Relaxed structures from a DFT study of C substituting for Si at the Σ11 (113)[1-10] symmetric tilt grain boundary in fluorite CoSi2

They can include metastable forms and reference structures, such as a clean host or a free molecule. Learned potentials proposed many of the starting structures, and made any amorphous part.

A periodic cell (1 C, 32 Co and 63 Si atoms), relaxed in r2SCAN:
96
Lattice="10.6311 0 0 0 10.6311 0 0 0 10.6311" pbc="T T T"
Co 5.114 0.01 0.277
Co 7.062 1.956 0.274
Si 0.775 0.936 1.293
Si 8.777 0.886 1.347
Si 3.323 0.95 1.284
Si 8.719 3.523 1.297
Si 0.804 3.592 1.306
Si 3.501 3.567 1.278
Si 6.118 3.743 1.283
Si 0.84 6.227 1.283
Si 3.475 6.266 1.306
Si 6.132 6.292 1.295
Si 8.79 6.258 1.307
Si 0.809 8.908 1.307
Si 6.182 8.922 1.348
Si 8.826 8.87 1.325
Si 3.545 8.98 1.296
C 6.425 0.639 1.577
Co 5.115 1.95 2.221
Co 10.092 2.26 2.623
Co 2.191 4.876 2.615
Co 7.449 4.934 2.614
Co 10.151 7.546 2.631
Co 4.806 7.607 2.623
Co 2.133 10.249 2.613
Co 7.517 10.183 2.683
Si 3.544 0.934 3.881
Si 6.18 0.887 3.948
Si 3.529 3.54 3.888
Si 6.134 3.522 3.882
Si 0.811 3.584 3.95
Si 0.81 0.929 3.959
Si 8.828 0.905 3.991
Si 8.788 3.609 3.955
Si 0.849 6.219 3.951
Si 8.802 6.233 3.964
Si 3.483 6.254 3.951
Si 6.14 6.259 3.956
Si 0.834 8.894 3.963
Si 3.455 8.911 3.956
Si 6.161 8.87 3.991
Si 8.841 8.859 4.009
Co 2.197 2.251 5.227
Co 4.819 4.87 5.228
Co 7.459 2.261 5.258
Co 10.131 4.908 5.294
Co 7.465 7.545 5.317
Co 2.158 7.567 5.296
Co 4.805 10.241 5.256
Co 10.153 10.232 5.318
Si 0.839 0.948 6.632
Si 3.476 0.932 6.603
Si 6.132 0.936 6.568
Si 8.792 0.929 6.608
Si 0.819 3.555 6.617
Si 3.462 3.604 6.602
Si 6.139 3.592 6.602
Si 8.788 3.584 6.605
Si 0.823 6.243 6.615
Si 3.514 6.248 6.614
Si 6.12 6.226 6.635
Si 8.785 6.218 6.646
Si 0.85 8.915 6.647
Si 3.483 8.912 6.606
Si 6.139 8.908 6.605
Si 8.802 8.893 6.627
Co 4.793 2.276 7.916
Co 2.141 4.928 7.935
Co 7.449 10.247 7.927
Co 10.064 2.251 7.993
Co 7.451 4.876 7.987
Co 4.817 7.635 7.992
Co 10.132 7.566 7.954
Co 2.191 10.25 7.987
Si 6.12 0.95 9.116
Si 0.805 0.931 9.274
Si 8.719 0.933 9.336
Si 3.499 0.956 9.293
Si 8.72 3.538 9.329
Si 0.808 3.605 9.255
Si 3.459 3.61 9.257
Si 6.114 3.567 9.294
Si 0.819 6.248 9.312
Si 3.463 6.258 9.256
Si 6.138 6.265 9.272
Si 8.789 6.253 9.277
Si 0.813 8.911 9.277
Si 8.79 8.909 9.251
Si 3.529 8.979 9.325
Si 6.133 8.979 9.338
Co 2.12 2.276 10.589
Co 4.794 4.949 10.59
Co 10.064 4.87 10.614
Co 2.197 7.635 10.613
Co 7.459 7.607 10.601
Co 10.09 10.239 10.601

A periodic cell (1 C, 32 Co and 63 Si atoms), relaxed in r2SCAN:
96
Lattice="10.6311 0 0 0 10.6311 0 0 0 10.6311" pbc="T T T"
Co 2.481 2.564 0.01
Co 5.139 5.217 0.013
Co 10.427 5.183 0.005
Co 2.513 7.897 0.003
Co 5.291 0.09 0.144
Co 7.599 2.373 0.171
C 6.792 0.843 1.087
Si 1.137 1.222 1.322
Si 3.708 1.217 1.315
Si 9.183 1.206 1.318
Si 3.881 3.817 1.318
Si 1.144 3.889 1.324
Si 9.101 3.858 1.321
Si 6.48 3.98 1.317
Si 1.169 6.527 1.324
Si 9.127 6.542 1.33
Si 3.813 6.559 1.324
Si 6.476 6.564 1.323
Si 1.159 9.201 1.33
Si 3.834 9.224 1.317
Si 6.493 9.179 1.315
Si 9.122 9.21 1.339
Co 5.712 1.977 2.105
Co 7.677 0.039 2.568
Co 2.544 5.157 2.636
Co 5.145 7.896 2.65
Co 10.445 2.556 2.653
Co 7.787 5.216 2.655
Co 10.447 7.881 2.65
Co 2.48 10.539 2.657
Si 3.887 1.215 3.914
Si 6.484 3.812 3.917
Si 1.146 1.222 3.987
Si 9.13 1.222 3.99
Si 1.146 3.883 3.982
Si 3.806 3.896 3.994
Si 9.129 3.899 3.996
Si 1.17 6.528 3.954
Si 9.136 6.535 3.987
Si 3.819 6.554 3.979
Si 6.477 6.558 3.982
Si 1.161 9.191 3.987
Si 3.799 9.202 3.998
Si 6.479 9.204 3.984
Si 9.099 9.236 3.956
Si 6.488 1.21 4.109
Co 2.541 2.537 5.253
Co 7.795 2.565 5.323
Co 5.164 5.159 5.252
Co 10.473 5.211 5.314
Co 2.486 7.854 5.314
Co 7.798 7.882 5.298
Co 5.134 10.534 5.323
Co 10.45 10.532 5.302
Si 1.167 1.231 6.635
Si 9.133 1.228 6.642
Si 1.166 3.851 6.635
Si 3.81 3.889 6.646
Si 9.139 3.889 6.643
Si 1.162 6.532 6.637
Si 3.848 6.531 6.632
Si 6.47 6.527 6.636
Si 9.112 6.532 6.645
Si 1.164 9.215 6.645
Si 3.808 9.189 6.642
Si 6.471 9.197 6.639
Si 9.143 9.184 6.636
Si 3.808 1.224 6.652
Si 6.476 1.222 6.653
Si 6.476 3.892 6.652
Co 10.435 2.548 7.998
Co 5.138 2.563 7.968
Co 2.484 5.215 7.96
Co 7.794 5.187 8.001
Co 5.15 7.888 7.994
Co 10.47 7.856 7.966
Co 2.505 10.535 7.992
Co 7.81 10.516 7.96
Si 6.481 1.216 9.195
Si 1.158 1.229 9.306
Si 3.818 1.23 9.306
Si 9.1 1.222 9.324
Si 1.158 3.888 9.294
Si 3.802 3.9 9.298
Si 6.471 3.869 9.317
Si 1.159 6.536 9.326
Si 3.811 6.536 9.295
Si 6.471 6.543 9.307
Si 9.134 6.538 9.297
Si 1.161 9.192 9.293
Si 6.47 9.223 9.317
Si 9.14 9.192 9.287
Si 3.86 9.252 9.342
Si 9.074 3.831 9.352
Co 7.805 7.882 10.628
Co 10.456 10.52 10.625

A periodic cell (32 Co and 64 Si atoms), relaxed in r2SCAN:
96
Lattice="10.6311 0 0 0 10.6311 0 0 0 10.6311" pbc="T T T"
Si 1.166 1.213 1.318
Si 3.823 1.219 1.322
Si 6.482 1.213 1.318
Si 9.139 1.219 1.322
Si 1.165 3.876 1.322
Si 3.824 3.871 1.318
Si 6.481 3.877 1.322
Si 9.14 3.871 1.318
Si 1.167 6.528 1.318
Si 3.823 6.534 1.322
Si 6.482 6.529 1.318
Si 9.139 6.534 1.322
Si 1.165 9.192 1.322
Si 3.824 9.186 1.318
Si 6.481 9.192 1.322
Si 9.14 9.186 1.318
Co 5.152 2.545 2.649
Co 10.468 2.545 2.649
Co 2.495 5.202 2.648
Co 7.81 5.203 2.649
Co 5.152 7.86 2.649
Co 10.468 7.86 2.649
Co 2.495 10.518 2.649
Co 7.81 10.518 2.649
Si 1.165 1.219 3.98
Si 3.824 1.213 3.975
Si 6.481 1.219 3.979
Si 9.14 1.213 3.976
Si 1.167 3.871 3.975
Si 3.823 3.876 3.979
Si 6.482 3.871 3.975
Si 9.139 3.877 3.98
Si 1.166 6.534 3.979
Si 3.824 6.528 3.976
Si 6.481 6.534 3.98
Si 9.14 6.529 3.976
Si 1.166 9.186 3.976
Si 3.823 9.192 3.98
Si 6.482 9.186 3.976
Si 9.139 9.192 3.98
Co 2.495 2.545 5.306
Co 7.81 2.545 5.306
Co 5.153 5.202 5.306
Co 10.468 5.202 5.306
Co 2.495 7.86 5.306
Co 7.81 7.86 5.307
Co 5.152 10.518 5.307
Co 10.468 10.518 5.307
Si 1.167 1.213 6.633
Si 3.823 1.219 6.637
Si 6.482 1.213 6.634
Si 9.139 1.219 6.638
Si 1.166 3.876 6.637
Si 3.824 3.871 6.633
Si 6.481 3.876 6.637
Si 9.14 3.871 6.633
Si 1.167 6.529 6.633
Si 3.823 6.534 6.637
Si 6.482 6.528 6.633
Si 9.139 6.534 6.637
Si 1.165 9.192 6.637
Si 3.824 9.186 6.633
Si 6.481 9.192 6.637
Si 9.14 9.186 6.633
Co 5.153 2.545 7.964
Co 10.468 2.545 7.964
Co 2.495 5.202 7.964
Co 7.81 5.203 7.964
Co 5.152 7.86 7.964
Co 10.468 7.86 7.964
Co 2.495 10.518 7.964
Co 7.81 10.518 7.964
Si 1.165 1.219 9.295
Si 3.824 1.213 9.291
Si 6.481 1.219 9.295
Si 9.14 1.213 9.291
Si 1.166 3.871 9.291
Si 3.823 3.877 9.295
Si 6.482 3.871 9.291
Si 9.139 3.877 9.295
Si 1.165 6.534 9.295
Si 3.824 6.529 9.291
Si 6.481 6.534 9.295
Si 9.14 6.529 9.291
Si 1.166 9.186 9.291
Si 3.823 9.192 9.295
Si 6.482 9.186 9.291
Si 9.139 9.192 9.295
Co 2.495 2.545 10.622
Co 7.81 2.545 10.622
Co 5.152 5.203 10.622
Co 10.468 5.203 10.622
Co 2.495 7.86 10.622
Co 7.81 7.86 10.622
Co 5.152 10.518 10.622
Co 10.468 10.518 10.622

A periodic cell (1 C, 60 Co and 119 Si atoms), relaxed in r2SCAN with the first 26 atoms held:
180
Lattice="9.3966 6.233 0 -5.638 6.233 0 0 0 24.167" pbc="T T T"
Si -1.751 3.025 0.036
Si 1.753 2.995 0.038
Si 3.632 9.229 0.038
Si 0.128 9.258 0.036
Si -3.774 4.719 1.103
Si 3.744 4.719 1.103
Si 0.012 4.784 1.135
Si 1.891 11.017 1.135
Si -1.89 6.442 1.382
Si 5.627 6.442 1.382
Si 0.009 0.153 1.489
Si 1.889 6.386 1.489
Si 1.903 6.186 22.574
Si 3.783 12.419 22.574
Si -1.891 6.326 22.694
Si 5.626 6.326 22.694
Co -0.003 2.228 22.853
Co 1.876 8.461 22.853
Si -3.765 4.527 23.04
Si 3.752 4.527 23.04
Si -0.001 4.692 23.037
Si 1.878 10.925 23.037
Co -3.831 6.83 24.094
Co 3.687 6.83 24.094
Co 0.06 6.886 24.142
Co 7.578 6.886 24.142
Co -1.873 4.109 2.035
Co 5.644 4.11 2.036
Co 1.87 4.046 2.058
Co 3.749 10.278 2.059
Si 1.883 1.766 2.295
Si -0.002 8.033 2.292
Si 3.761 7.998 2.297
Si 7.517 8.031 2.292
Si -0.011 3.492 3.301
Si 3.767 3.49 3.285
Si 1.867 9.725 3.301
Si 5.648 9.721 3.283
Co -0.002 1.211 3.49
Co -1.875 7.44 3.46
Co 1.873 7.444 3.491
Co 5.645 7.438 3.462
Si -1.875 5.194 4.064
Si 1.877 5.187 4.059
Si 5.639 5.194 4.067
Si 3.757 11.42 4.059
Si -3.753 6.876 4.737
Si 3.763 6.875 4.731
Si -0.009 6.889 4.763
Si 7.515 6.888 4.761
Co -3.755 4.623 5.264
Co -0.001 4.632 5.279
Co 3.758 4.625 5.269
Co 1.877 10.865 5.28
Si 0.001 2.322 5.568
Si -1.878 8.549 5.56
Si 5.652 8.547 5.563
Si 1.865 8.555 5.57
Si 3.762 10.283 6.445
Si 1.878 4.048 6.456
Si -1.881 4.054 6.46
Si 5.634 4.057 6.461
Co 1.881 1.739 6.744
Co 3.756 7.97 6.735
Co -0.017 7.989 6.792
Co 7.531 7.986 6.792
Si -3.759 5.726 7.264
Si 0.004 5.732 7.275
Si 3.748 5.726 7.269
Si 7.532 5.728 7.28
Si 0.022 1.185 8
Si -1.9 7.42 8.008
Si 1.879 7.417 7.967
Si 5.633 7.41 7.96
Co -1.88 5.176 8.53
Co 1.874 5.165 8.537
Co 5.632 5.172 8.533
Co 3.777 11.399 8.531
Si 1.881 2.844 8.71
Si 3.769 9.077 8.687
Si -1.861 2.886 8.765
Si -0.03 9.121 8.763
Si -3.669 4.579 9.728
Si -0.078 4.623 9.72
Si 3.825 4.593 9.716
Si 1.822 10.859 9.698
Co 5.629 8.486 10.012
Co 1.889 8.563 10.008
Co 0.076 2.326 10.068
Co -1.965 8.516 10.081
Si 0.049 0.058 10.511
Si 1.845 6.294 10.514
Si 5.664 6.144 10.631
Si -1.919 6.188 10.609
Co 1.879 4.008 10.82
Co 3.764 10.21 10.768
Si 3.759 7.789 10.957
Si 7.54 7.924 10.963
Si -0.012 7.962 10.972
Si 1.871 1.64 11.323
Co -3.826 5.488 12.044
Co 0.024 5.686 12.002
Co 7.651 5.654 12.017
Si 3.726 3.309 12.109
Si 0.021 3.352 12.106
Co 3.725 5.619 12.052
Si 5.554 9.402 12.113
Si 2.008 9.484 12.123
C -3.801 7.373 13.115
Si 3.741 7.701 13.232
Si 7.609 7.727 13.196
Si -0.08 7.752 13.203
Si 5.672 6.027 13.448
Si -2.027 6.072 13.451
Si 1.845 6.108 13.561
Si -5.465 6.168 13.574
Co -2.09 8.308 14.023
Co 0.161 2.186 14.053
Co 5.67 8.321 14.115
Co 1.842 8.429 14.133
Si 3.721 4.424 14.35
Si 0.007 4.479 14.341
Si 1.891 10.73 14.348
Si -3.748 4.378 14.368
Si -1.813 2.747 15.317
Si -0.093 8.974 15.327
Si 1.88 2.789 15.391
Si 3.771 8.984 15.357
Co -1.88 5.027 15.499
Co 5.608 5.005 15.509
Co 3.784 11.27 15.53
Co 1.878 5.055 15.573
Si 0.027 1.05 16.093
Si -1.908 7.27 16.103
Si 1.873 7.299 16.132
Si 5.636 7.259 16.138
Si -3.743 5.584 16.821
Si -0.019 5.601 16.793
Si 3.762 5.594 16.826
Si 7.515 5.586 16.769
Co 1.882 1.612 17.341
Co 7.534 7.845 17.295
Co -0.028 7.853 17.307
Co 3.761 7.85 17.337
Si -1.886 3.918 17.611
Si 1.881 3.925 17.638
Si 5.63 3.923 17.619
Si 3.767 10.154 17.619
Si -0.002 2.188 18.505
Si -1.882 8.419 18.523
Si 1.864 8.423 18.498
Si 5.655 8.413 18.51
Co -3.756 4.479 18.839
Co -0.009 4.502 18.798
Co 3.762 4.485 18.846
Co 1.882 10.736 18.789
Si -3.768 6.735 19.329
Si 0 6.748 19.316
Si 3.75 6.743 19.329
Si 7.53 6.747 19.311
Si -1.874 5.051 20.037
Si 1.87 5.055 20.03
Si 5.648 5.054 20.031
Si 3.753 11.284 20.029
Co -0.001 1.07 20.586
Co -1.879 7.29 20.585
Co 1.874 7.305 20.583
Co 5.646 7.289 20.58
Si 1.872 9.623 20.749
Si 3.764 3.35 20.821
Si -0.008 3.388 20.753
Si 5.644 9.581 20.816
Si 1.95 1.624 21.762
Si -0.08 7.879 21.777
Si 3.83 7.857 21.753
Si 7.438 7.879 21.778
Co 1.849 3.91 22.078
Co -1.854 3.959 22.095
Co 5.664 3.96 22.092
Co 3.729 10.141 22.077

A periodic cell (1 C, 60 Co and 119 Si atoms), relaxed in r2SCAN with the first 26 atoms held:
180
Lattice="9.3966 6.233 0 -5.638 6.233 0 0 0 24.167" pbc="T T T"
Si -1.751 3.025 0.036
Si 1.753 2.995 0.038
Si 3.632 9.229 0.038
Si 0.128 9.258 0.036
Si -3.774 4.719 1.103
Si 3.744 4.719 1.103
Si 0.012 4.784 1.135
Si 1.891 11.017 1.135
Si -1.89 6.442 1.382
Si 5.627 6.442 1.382
Si 0.009 0.153 1.489
Si 1.889 6.386 1.489
Si 1.903 6.186 22.574
Si 3.783 12.419 22.574
Si -1.891 6.326 22.694
Si 5.626 6.326 22.694
Co -0.003 2.228 22.853
Co 1.876 8.461 22.853
Si -3.765 4.527 23.04
Si 3.752 4.527 23.04
Si -0.001 4.692 23.037
Si 1.878 10.925 23.037
Co -3.831 6.83 24.094
Co 3.687 6.83 24.094
Co 0.06 6.886 24.142
Co 7.578 6.886 24.142
Co -1.873 4.109 2.038
Co 5.644 4.111 2.037
Co 1.869 4.046 2.058
Co 3.75 10.28 2.059
Si 1.882 1.765 2.295
Si -0.001 8.032 2.292
Si 3.764 8 2.295
Si 7.518 8.032 2.3
Si -0.011 3.491 3.302
Si 3.766 3.493 3.287
Si 1.868 9.726 3.299
Si 5.647 9.725 3.29
Co 0.002 1.212 3.497
Co -1.877 7.439 3.457
Co 1.88 7.444 3.485
Co 5.64 7.442 3.466
Si -1.876 5.194 4.069
Si 1.879 5.189 4.059
Si 5.638 5.196 4.069
Si 3.761 11.422 4.061
Si -0.006 6.883 4.74
Si 3.76 6.883 4.745
Si -3.747 6.881 4.751
Si 7.512 6.89 4.756
Co -3.755 4.626 5.275
Co 0.003 4.629 5.28
Co 3.754 4.63 5.272
Co 1.881 10.867 5.274
Si 0.014 2.321 5.578
Si 5.631 8.55 5.571
Si -1.872 8.551 5.555
Si 1.873 8.56 5.561
Si -1.877 4.058 6.466
Si 1.881 4.053 6.467
Si 5.635 4.052 6.457
Si 3.759 10.286 6.456
Co 0 7.98 6.749
Co 1.909 1.741 6.774
Co 3.732 7.977 6.768
Co 7.519 7.991 6.778
Si -3.754 5.723 7.286
Si 0.013 5.726 7.28
Si 3.734 5.734 7.275
Si 7.528 5.738 7.267
Si 0.016 1.18 7.962
Si -1.843 7.415 8.018
Si 1.843 7.422 8.017
Si 5.624 7.43 7.966
Co -1.864 5.172 8.538
Co 5.631 5.191 8.511
Co 3.761 11.4 8.538
Co 1.866 5.17 8.562
Si 1.964 2.846 8.732
Si -0.013 9.111 8.737
Si 3.692 9.085 8.723
Si -1.875 2.889 8.757
Si 3.819 4.644 9.698
Si 1.811 10.895 9.675
Si -3.672 4.612 9.75
Si -0.057 4.597 9.75
Co 0.073 2.304 9.994
Co 5.589 8.525 10.01
Co 1.757 8.578 10.05
Co -1.766 8.527 10.063
Si 0.011 0.052 10.525
Si 5.626 6.192 10.609
Si 1.734 6.293 10.589
Si -1.79 6.152 10.655
Co 1.944 3.968 10.811
Co 3.71 10.217 10.799
Si 3.675 7.821 10.936
Si 7.529 7.949 10.944
Si 1.971 1.562 10.959
C 0.007 8.848 11.359
Co 3.706 5.663 12.045
Co 7.581 5.712 11.993
Si 0.117 3.148 12.131
Si 4.001 3.359 12.083
Co 0.083 5.459 12.069
Co -3.825 5.57 12.062
Si 5.506 9.442 12.118
Si 1.641 9.621 12.088
Si 0.018 7.671 12.829
Si 1.882 1.448 13.216
Si 3.735 7.736 13.203
Si 7.534 7.769 13.188
Si -1.835 6.025 13.428
Si 1.858 6.089 13.529
Si 5.636 6.068 13.461
Si 3.747 12.304 13.547
Co -1.83 8.35 14.033
Co 1.834 8.414 14.06
Co 5.628 8.378 14.118
Co 0.021 2.143 14.161
Si 0.004 4.444 14.344
Si 3.765 4.433 14.347
Si -3.757 4.455 14.355
Si 1.864 10.692 14.363
Si 1.931 2.74 15.335
Si -0.012 8.951 15.292
Si 3.731 8.973 15.346
Si -1.88 2.75 15.354
Co -1.877 5.031 15.517
Co 1.895 5.014 15.537
Co 5.632 5.027 15.522
Co 3.746 11.242 15.55
Si 0 1.028 16.144
Si -1.866 7.278 16.085
Si 1.867 7.277 16.073
Si 5.632 7.273 16.127
Si -3.751 5.574 16.804
Si 0.003 5.586 16.774
Si 3.762 5.577 16.811
Si 7.505 5.59 16.798
Co 1.895 1.6 17.32
Co 0.001 7.839 17.31
Co 3.744 7.832 17.321
Co 7.513 7.842 17.334
Si -1.884 3.92 17.62
Si 1.887 3.907 17.617
Si 5.632 3.909 17.602
Si 3.76 10.139 17.626
Si 0.009 2.184 18.5
Si -1.87 8.408 18.508
Si 1.873 8.414 18.498
Si 5.628 8.409 18.512
Co -3.759 4.478 18.836
Co 0.004 4.497 18.79
Co 3.761 4.475 18.835
Co 1.876 10.724 18.8
Si -3.762 6.736 19.322
Si 0.008 6.74 19.315
Si 3.747 6.734 19.323
Si 7.524 6.737 19.328
Si -1.871 5.048 20.027
Si 1.877 5.047 20.025
Si 5.643 5.047 20.028
Si 3.752 11.282 20.027
Co 0.003 1.069 20.583
Co -1.875 7.287 20.581
Co 1.877 7.299 20.585
Co 5.637 7.287 20.583
Si -0.006 3.387 20.749
Si 3.765 3.346 20.816
Si 1.871 9.615 20.753
Si 5.643 9.58 20.817
Si 1.952 1.622 21.759
Si -0.079 7.878 21.777
Si 3.828 7.856 21.758
Si 7.439 7.878 21.775
Co 1.85 3.908 22.077
Co -1.853 3.96 22.09
Co 5.662 3.961 22.093
Co 3.729 10.142 22.078

A periodic cell (1 C, 60 Co and 119 Si atoms), relaxed in r2SCAN with the first 26 atoms held:
180
Lattice="9.3966 6.233 0 -5.638 6.233 0 0 0 24.167" pbc="T T T"
Si -1.751 3.025 0.036
Si 1.753 2.995 0.038
Si 3.632 9.229 0.038
Si 0.128 9.258 0.036
Si -3.774 4.719 1.103
Si 3.744 4.719 1.103
Si 0.012 4.784 1.135
Si 1.891 11.017 1.135
Si -1.89 6.442 1.382
Si 5.627 6.442 1.382
Si 0.009 0.153 1.489
Si 1.889 6.386 1.489
Si 1.903 6.186 22.574
Si 3.783 12.419 22.574
Si -1.891 6.326 22.694
Si 5.626 6.326 22.694
Co -0.003 2.228 22.853
Co 1.876 8.461 22.853
Si -3.765 4.527 23.04
Si 3.752 4.527 23.04
Si -0.001 4.692 23.037
Si 1.878 10.925 23.037
Co -3.831 6.83 24.094
Co 3.687 6.83 24.094
Co 0.06 6.886 24.142
Co 7.578 6.886 24.142
Co -1.873 4.11 2.036
Co 5.644 4.111 2.035
Co 1.87 4.046 2.059
Co 3.748 10.279 2.059
Si 1.884 1.766 2.296
Si 0 8.032 2.292
Si 3.761 7.999 2.295
Si 7.516 8.032 2.295
Si -0.012 3.489 3.298
Si 3.769 3.49 3.285
Si 1.866 9.724 3.299
Si 5.646 9.723 3.284
Co -0.001 1.21 3.492
Co -1.873 7.44 3.461
Co 1.877 7.445 3.49
Co 5.64 7.44 3.46
Si -1.877 5.196 4.065
Si 1.88 5.19 4.058
Si 5.638 5.195 4.066
Si 3.756 11.421 4.058
Si -3.749 6.879 4.74
Si 3.762 6.879 4.741
Si -0.005 6.889 4.761
Si 7.51 6.887 4.753
Co -3.758 4.625 5.265
Co 0 4.63 5.274
Co 3.76 4.625 5.267
Co 1.875 10.863 5.276
Si 0.006 2.321 5.57
Si -1.867 8.55 5.562
Si 5.633 8.548 5.562
Si 1.87 8.557 5.569
Si 1.881 4.05 6.447
Si 3.757 10.283 6.444
Si -1.881 4.056 6.454
Si 5.634 4.052 6.471
Co 1.898 1.74 6.756
Co -0.001 7.992 6.785
Co 3.743 7.974 6.755
Co 7.515 7.99 6.771
Si -3.764 5.726 7.269
Si 0.014 5.732 7.269
Si 3.746 5.729 7.268
Si 7.52 5.734 7.269
Si 0.006 1.18 7.956
Si -1.866 7.425 8.014
Si 1.867 7.425 8.007
Si 5.63 7.422 7.967
Co -1.875 5.181 8.518
Co 1.883 5.164 8.527
Co 5.631 5.185 8.521
Co 3.752 11.395 8.52
Si 1.918 2.846 8.701
Si -1.883 2.888 8.75
Si 3.736 9.082 8.702
Si -0.008 9.108 8.795
Si -3.671 4.602 9.716
Si -0.074 4.602 9.701
Si 3.844 4.594 9.73
Si 1.794 10.851 9.705
Co 0.043 2.311 9.994
Co 5.605 8.512 10.02
Co -1.835 8.505 10.106
Co 1.843 8.56 10.085
Si -0.018 0.055 10.5
Si 1.825 6.289 10.5
Si -1.837 6.155 10.613
Si 5.636 6.164 10.624
Co 1.89 3.985 10.766
Co 3.757 10.242 10.77
Si 1.895 1.542 10.965
Si 3.743 7.794 10.966
Si 7.527 7.956 10.963
Si 0.011 7.947 11.303
Co 0.074 5.542 12.004
Co 7.591 5.694 12.003
Si 0.126 3.199 12.12
Si 3.579 3.275 12.13
Co -3.796 5.583 12.053
Co 3.624 5.635 12.067
Si 5.511 9.447 12.122
Si 2.037 9.555 12.124
C 0.047 7.414 13.098
Si 1.951 1.421 13.229
Si 3.677 7.696 13.229
Si 7.535 7.765 13.199
Si -1.726 6.054 13.451
Si 5.619 6.063 13.46
Si 1.705 6.172 13.575
Si 3.765 12.314 13.552
Co -1.697 8.301 14.015
Co 0.059 2.149 14.141
Co 1.736 8.423 14.053
Co 5.598 8.364 14.117
Si 3.78 4.431 14.336
Si 1.845 10.708 14.348
Si 0.009 4.411 14.376
Si -3.751 4.455 14.35
Si -1.879 2.746 15.348
Si 1.976 2.739 15.326
Si 3.693 8.98 15.339
Si -0.013 9.013 15.369
Co -1.866 5.032 15.508
Co 1.893 5.018 15.522
Co 5.628 5.055 15.54
Co 3.739 11.242 15.543
Si 0.005 1.033 16.135
Si -1.851 7.269 16.099
Si 1.86 7.281 16.087
Si 5.631 7.289 16.141
Si -3.751 5.575 16.793
Si 0.008 5.59 16.797
Si 3.753 5.59 16.815
Si 7.509 5.601 16.802
Co 1.907 1.606 17.305
Co 0.002 7.847 17.328
Co 3.736 7.845 17.317
Co 7.52 7.852 17.331
Si -1.88 3.923 17.616
Si 1.886 3.912 17.615
Si 5.63 3.927 17.625
Si 3.76 10.148 17.624
Si 0.019 2.183 18.499
Si -1.872 8.414 18.517
Si 1.875 8.423 18.51
Si 5.628 8.415 18.509
Co -3.755 4.484 18.83
Co 0.004 4.493 18.798
Co 3.754 4.483 18.838
Co 1.88 10.734 18.805
Si -3.76 6.742 19.315
Si 0.008 6.738 19.322
Si 3.745 6.743 19.321
Si 7.525 6.745 19.326
Si -1.871 5.05 20.032
Si 1.875 5.051 20.032
Si 5.642 5.054 20.033
Si 3.757 11.286 20.027
Co 0.007 1.068 20.583
Co -1.876 7.289 20.583
Co 1.877 7.302 20.588
Co 5.637 7.292 20.581
Si 3.764 3.349 20.817
Si -0.005 3.385 20.752
Si 1.871 9.62 20.756
Si 5.644 9.584 20.814
Si 1.952 1.623 21.759
Si -0.08 7.879 21.779
Si 3.83 7.858 21.76
Si 7.44 7.879 21.771
Co 1.85 3.908 22.079
Co -1.854 3.96 22.091
Co 5.662 3.961 22.093
Co 3.73 10.143 22.077
